Relaxed crystal structures

Na3Mn4P4 (P4mm), relaxed in r2SCAN:
{"group": "P4mm", "cell": {"a": 5.625, "c": 6.88}, "sites": [["Mn", "4d", 0.2483, 0.2483, 0], ["P", "1a", 0, 0, 0.2003], ["P", "1b", 0.5, 0.5, 0.2038], ["P", "2c", 0.5, 0, 0.8027], ["Na", "1b", 0.5, 0.5, 0.6423], ["Na", "2c", 0.5, 0, 0.3781]]}

Na5Mn6P6 (Cmm2), relaxed in r2SCAN:
{"group": "Cmm2", "cell": {"a": 5.663, "b": 17.01, "c": 6.862}, "sites": [["Mn", "8f", 0.2494, 0.0829, 0], ["Mn", "4c", 0.25, 0.25, 0.0182], ["P", "2a", 0, 0, 0.1973], ["P", "4e", 0, 0.3352, 0.2136], ["P", "2b", 0, 0.5, 0.8029], ["P", "4e", 0, 0.1699, 0.8096], ["Na", "4e", 0, 0.3321, 0.6477], ["Na", "2b", 0, 0.5, 0.3787], ["Na", "4e", 0, 0.1547, 0.3818]]}

Na3Li2Mn6P6 (Cmm2), relaxed in r2SCAN:
{"group": "Cmm2", "cell": {"a": 5.592, "b": 16.771, "c": 6.696}, "sites": [["Mn", "8f", 0.251, 0.0842, 0], ["Mn", "4c", 0.25, 0.25, 0.0247], ["P", "2a", 0, 0, 0.1989], ["P", "4e", 0, 0.3347, 0.2289], ["P", "2b", 0, 0.5, 0.7993], ["P", "4e", 0, 0.1727, 0.8062], ["Li", "4e", 0, 0.3269, 0.6679], ["Na", "2b", 0, 0.5, 0.3839], ["Na", "4e", 0, 0.1555, 0.3901]]}

KMn4P3 (P4/mmm), relaxed in r2SCAN:
{"group": "P4/mmm", "cell": {"a": 4.056, "c": 9.661}, "sites": [["K", "1a", 0, 0, 0], ["Mn", "4i", 0, 0.5, 0.348], ["P", "2h", 0.5, 0.5, 0.2143], ["P", "1b", 0, 0, 0.5]]}

Na3Li2Mn6P6 (Cmm2), relaxed in PBE:
{"group": "Cmm2", "cell": {"a": 5.429, "b": 16.277, "c": 6.786}, "sites": [["Mn", "8f", 0.2513, 0.0842, 0], ["Mn", "4c", 0.25, 0.25, 0.0161], ["P", "2a", 0, 0, 0.1917], ["P", "4e", 0, 0.3338, 0.2136], ["P", "2b", 0, 0.5, 0.8033], ["P", "4e", 0, 0.1707, 0.808], ["Li", "4e", 0, 0.3297, 0.6919], ["Na", "2b", 0, 0.5, 0.386], ["Na", "4e", 0, 0.1598, 0.3883]]}
